Relaxed surfaces of Y5Ge3 (P63/mcm)

Miller indices refer to the conventional cell with roughly a = 8.5 Å, c = 6.4 Å. A slab's termination, or an adsorbate's site, needn't be the most stable one. Unless it was free, the lattice is the bulk crystal's, which may come from another functional.

A (0001) slab with Y2 beyond the crystal's formula (Ge9Y17), relaxed in r2SCAN:
26
Lattice="8.4974 0 0 -4.2487 7.359 0 0 0 24.9617" pbc="T T F"
Y 4.249 2.453 7.669
Y 0 4.906 7.669
Ge 3.379 0 9.079
Ge -1.689 2.926 9.079
Ge 2.559 4.433 9.079
Y 6.363 0 9.491
Y 1.067 1.849 9.491
Y -3.181 5.51 9.491
Y 4.249 2.453 10.849
Y 0 4.906 10.849
Y 2.111 0 12.481
Ge 5.177 0 12.481
Y -1.055 1.828 12.481
Ge 1.66 2.876 12.481
Ge -2.588 4.483 12.481
Y 3.193 5.531 12.481
Y 4.249 2.453 14.113
Y 0 4.906 14.113
Y 6.363 0 15.471
Y 1.067 1.849 15.471
Y -3.181 5.51 15.471
Ge 3.379 0 15.883
Ge -1.689 2.926 15.883
Ge 2.559 4.433 15.883
Y 4.249 2.453 17.292
Y 0 4.906 17.292

A (0001) slab with Y2 beyond the crystal's formula (Ge24Y42), relaxed in r2SCAN:
66
Lattice="8.4974 0 0 0 14.718 0 0 0 28.1823" pbc="T T F"
Y 3.977 2.485 7.715
Y 0.133 4.811 7.67
Y 0.134 9.764 7.732
Ge 6.712 2.941 8.937
Ge 7.644 7.327 9.023
Ge 6.98 11.777 9.186
Ge 3.322 0.138 9.292
Ge 2.55 4.457 9.308
Ge 2.535 10.18 9.274
Y 5.327 9.208 9.432
Y 1.156 12.868 9.446
Y 6.348 14.713 9.428
Y 0.987 1.875 9.518
Y 5.297 5.547 9.496
Y 2.129 7.319 9.522
Y 4.296 12.267 10.659
Y 4.335 2.525 10.905
Y 8.39 4.918 10.875
Y 8.461 9.713 10.896
Ge 5.169 0.005 12.426
Ge 5.904 10.255 12.413
Ge 1.692 11.85 12.415
Y 7.465 12.911 12.425
Y 2.112 0.011 12.465
Ge 1.647 2.888 12.469
Ge 5.909 4.475 12.549
Ge 0.922 7.338 12.499
Y 3.201 9.191 12.479
Y 3.195 5.532 12.552
Y 6.313 7.361 12.612
Y 7.457 1.778 12.669
Y 4.293 12.29 14.011
Y 0.01 4.875 14.104
Y 8.487 9.843 14.079
Y 4.204 2.428 14.172
Y 1.04 12.94 15.513
Y 2.184 7.357 15.571
Y 5.302 9.186 15.63
Ge 2.588 10.243 15.633
Y 5.297 5.527 15.704
Ge 7.575 7.38 15.684
Ge 6.85 11.83 15.713
Y 6.386 14.707 15.718
Y 1.032 1.807 15.757
Ge 6.805 2.868 15.767
Ge 2.594 4.463 15.769
Ge 3.328 14.713 15.757
Y 0.036 5.005 17.287
Y 0.107 9.8 17.307
Y 4.162 12.193 17.277
Y 4.201 2.451 17.524
Y 7.341 1.85 18.737
Y 6.368 7.399 18.66
Y 3.201 9.171 18.686
Y 7.51 12.843 18.665
Y 2.15 0.005 18.755
Y 3.17 5.51 18.75
Ge 5.963 4.538 18.909
Ge 5.947 10.261 18.875
Ge 5.176 14.58 18.89
Ge 1.517 2.941 18.996
Ge 0.853 7.391 19.159
Ge 1.786 11.777 19.245
Y 8.363 4.954 20.451
Y 8.364 9.907 20.512
Y 4.52 12.233 20.467

A (0001) slab with Ge3Y3 beyond the crystal's formula (Ge24Y38), relaxed in r2SCAN:
62
Lattice="8.4974 0 0 0 14.718 0 0 0 28.1823" pbc="T T F"
Y 4.27 2.468 7.793
Ge 5.213 0.139 9.225
Ge 1.785 2.824 9.231
Ge 5.836 4.421 9.216
Y 6.465 7.343 9.407
Y 3.104 9.296 9.411
Ge 5.846 10.143 9.435
Y 7.371 12.794 9.377
Y 7.498 1.886 9.489
Y 3.155 5.524 9.535
Ge 0.99 7.344 9.473
Ge 1.586 11.924 9.46
Y 2.172 14.688 9.507
Y 0.008 4.879 10.735
Y 8.469 9.809 10.734
Y 4.25 12.287 10.699
Y 4.271 2.464 10.99
Y 5.282 9.156 12.446
Ge 6.801 11.829 12.448
Y 6.422 0 12.518
Ge 6.863 2.901 12.498
Ge 2.582 4.477 12.51
Ge 7.591 7.34 12.459
Y 2.152 7.37 12.497
Ge 2.565 10.255 12.459
Y 1.021 12.895 12.467
Ge 3.334 14.713 12.494
Y 1.058 1.811 12.567
Y 5.304 5.566 12.561
Y 4.233 12.255 14.018
Y 0.019 4.921 14.094
Y 8.478 9.797 14.088
Y 4.265 2.463 14.164
Y 3.193 9.152 15.621
Y 7.439 12.907 15.615
Y 2.075 0 15.665
Ge 5.164 0.005 15.688
Y 7.476 1.823 15.716
Ge 1.696 2.889 15.734
Ge 5.932 4.463 15.724
Y 3.215 5.562 15.737
Y 6.346 7.348 15.685
Ge 0.906 7.378 15.723
Ge 5.915 10.241 15.672
Ge 1.634 11.817 15.684
Y 4.226 12.254 17.192
Y 0.028 4.909 17.448
Y 8.49 9.839 17.448
Y 4.248 2.431 17.484
Y 5.342 9.194 18.647
Y 6.326 0.03 18.675
Ge 6.911 2.793 18.722
Ge 2.652 4.575 18.747
Ge 7.508 7.374 18.709
Y 0.999 12.832 18.693
Y 1.127 1.924 18.806
Y 5.393 5.422 18.771
Y 2.033 7.375 18.775
Ge 2.662 10.297 18.966
Ge 6.713 11.894 18.951
Ge 3.284 14.579 18.958
Y 4.228 12.25 20.389

A (0001) slab with Y6 beyond the crystal's formula (Ge18Y36), relaxed in r2SCAN:
54
Lattice="8.4974 0 0 0 14.718 0 0 0 28.1823" pbc="T T F"
Y 7.09 0 8.38
Y 4.525 2.507 9.214
Y 8.237 4.652 9.226
Y 8.237 10.066 9.226
Y 4.525 12.211 9.214
Ge 0.769 7.359 10.49
Ge 1.736 2.968 10.602
Ge 1.736 11.75 10.602
Ge 5.108 0 10.654
Y 1.978 0 10.823
Ge 5.864 4.488 10.951
Ge 5.864 10.23 10.951
Y 7.471 1.817 11.102
Y 3.116 5.538 11.064
Y 6.363 7.359 11.142
Y 3.116 9.18 11.064
Y 7.471 12.901 11.102
Y 4.151 2.397 12.445
Y 4.151 12.321 12.445
Y 0.029 4.907 12.451
Y 0.029 9.81 12.451
Ge 3.319 0 14.091
Y 6.365 0 14.091
Y 1.016 1.77 14.091
Ge 6.815 2.883 14.091
Ge 2.547 4.47 14.091
Y 5.273 5.498 14.091
Y 2.103 7.359 14.091
Ge 7.531 7.359 14.091
Y 5.273 9.22 14.091
Ge 2.547 10.248 14.091
Ge 6.815 11.835 14.091
Y 1.016 12.948 14.091
Y 4.151 2.397 15.737
Y 0.029 4.907 15.732
Y 0.029 9.81 15.732
Y 4.151 12.321 15.737
Y 6.363 7.359 17.041
Y 7.471 1.817 17.08
Y 3.116 5.538 17.118
Y 3.116 9.18 17.118
Y 7.471 12.901 17.08
Ge 5.864 4.488 17.231
Ge 5.864 10.23 17.231
Y 1.978 0 17.359
Ge 5.108 0 17.528
Ge 1.736 2.968 17.58
Ge 1.736 11.75 17.58
Ge 0.769 7.359 17.692
Y 4.525 2.507 18.968
Y 8.237 4.652 18.957
Y 8.237 10.066 18.957
Y 4.525 12.211 18.968
Y 7.09 0 19.802

A (0001) slab with GeY5 beyond the crystal's formula (Ge22Y40), relaxed in r2SCAN:
62
Lattice="8.4974 0 0 0 14.718 0 0 0 28.1823" pbc="T T F"
Y 4.024 2.481 7.72
Y 8.435 4.901 7.729
Ge 6.662 2.967 8.998
Ge 2.464 4.45 9.176
Ge 3.273 0.138 9.282
Ge 7.617 7.245 9.293
Y 5.428 9.188 9.411
Ge 6.878 11.891 9.419
Y 1.009 13.001 9.438
Y 6.308 0.034 9.481
Y 0.937 1.876 9.512
Y 5.203 5.597 9.456
Y 2.147 7.322 9.561
Y 0.047 9.814 10.708
Y 4.236 12.295 10.696
Y 4.265 2.564 10.919
Y 8.429 4.792 10.933
Ge 5.15 0.023 12.424
Ge 0.92 7.344 12.43
Ge 5.944 10.25 12.373
Ge 1.694 11.829 12.358
Y 7.45 12.902 12.442
Y 2.096 0.018 12.467
Y 6.353 7.357 12.465
Y 3.237 9.163 12.52
Ge 1.639 2.894 12.55
Ge 5.897 4.469 12.593
Y 3.197 5.564 12.63
Y 7.44 1.785 12.693
Y 0.003 9.763 14.008
Y 4.295 12.3 14.01
Y 4.203 2.418 14.172
Y 8.494 4.955 14.174
Y 1.057 12.933 15.489
Y 5.3 9.154 15.552
Ge 2.6 10.249 15.589
Ge 6.858 11.824 15.632
Y 1.047 1.816 15.74
Y 5.261 5.555 15.662
Y 2.145 7.361 15.717
Y 6.401 14.7 15.715
Ge 6.803 2.889 15.825
Ge 2.554 4.468 15.81
Ge 7.577 7.374 15.752
Ge 3.347 14.695 15.758
Y 0.069 9.926 17.25
Y 4.232 12.154 17.263
Y 4.261 2.423 17.487
Y 8.45 4.904 17.475
Y 6.35 7.396 18.622
Y 7.489 1.717 18.744
Y 3.294 9.121 18.726
Y 7.56 12.842 18.671
Y 2.19 14.684 18.702
Ge 1.619 2.827 18.764
Y 3.069 5.53 18.771
Ge 0.88 7.473 18.889
Ge 5.225 14.58 18.901
Ge 6.034 10.268 19.006
Ge 1.835 11.751 19.184
Y 0.062 9.817 20.453
Y 4.473 12.237 20.462

A (0001) slab with Ge3Y3 beyond the crystal's formula (Ge12Y18), relaxed in r2SCAN:
30
Lattice="8.4974 0 0 -4.2487 7.359 0 0 0 24.9617" pbc="T T F"
Y 2.243 0 7.786
Y -1.121 1.942 7.786
Y 3.127 5.417 7.786
Ge 5.282 0 7.854
Ge 1.608 2.785 7.854
Ge -2.641 4.574 7.854
Y 4.249 2.453 9.103
Y 0 4.906 9.103
Ge 3.354 0 10.882
Y 6.41 0 10.859
Y 1.044 1.807 10.859
Ge -1.677 2.905 10.882
Ge 2.572 4.454 10.882
Y -3.205 5.552 10.859
Y 4.249 2.453 12.481
Y 0 4.906 12.481
Y 2.087 0 14.102
Ge 5.143 0 14.08
Y -1.044 1.807 14.102
Ge 1.677 2.905 14.08
Ge -2.572 4.454 14.08
Y 3.205 5.552 14.102
Y 4.249 2.453 15.858
Y 0 4.906 15.858
Ge 3.216 0 17.107
Ge -1.608 2.785 17.107
Ge 2.641 4.574 17.107
Y 6.254 0 17.175
Y 1.121 1.942 17.175
Y -3.127 5.417 17.175

A (0001) slab with N added as an adsorbate (Ge12NY20), relaxed in RPBE with the first 23 atoms held:
33
Lattice="8.5878 0 0 -4.2939 7.4373 0 0 0 28.3032" pbc="T T F"
Y 0 4.958 6.556
Ge -1.583 2.968 8.002
Ge 2.515 4.582 8.002
Ge -0.932 7.324 8.002
Y 6.427 0.051 8.26
Y 1.125 1.846 8.26
Y 5.331 5.54 8.26
Y 4.294 2.479 9.48
Y 0 4.958 9.751
Ge 5.218 0.024 11.261
Y -1.048 1.833 11.326
Ge 1.705 2.906 11.261
Ge 5.958 4.507 11.261
Y 3.23 5.613 11.326
Y -2.183 7.428 11.326
Y 4.294 2.479 12.825
Y 0 4.958 12.978
Y 6.477 0.009 14.477
Y 1.064 1.824 14.477
Ge -1.664 2.93 14.542
Ge 2.589 4.531 14.542
Y 5.342 5.604 14.477
Ge -0.924 7.414 14.542
Y 4.294 2.479 16.108
Y 0 4.958 16.439
Ge 5.109 0.117 17.807
Y -0.95 1.761 17.811
Ge 1.841 2.954 17.807
Ge 5.932 4.366 17.807
Y 3.244 5.734 17.811
Y -2.294 7.38 17.811
N 0 0 18.504
Y 4.294 2.479 19.295
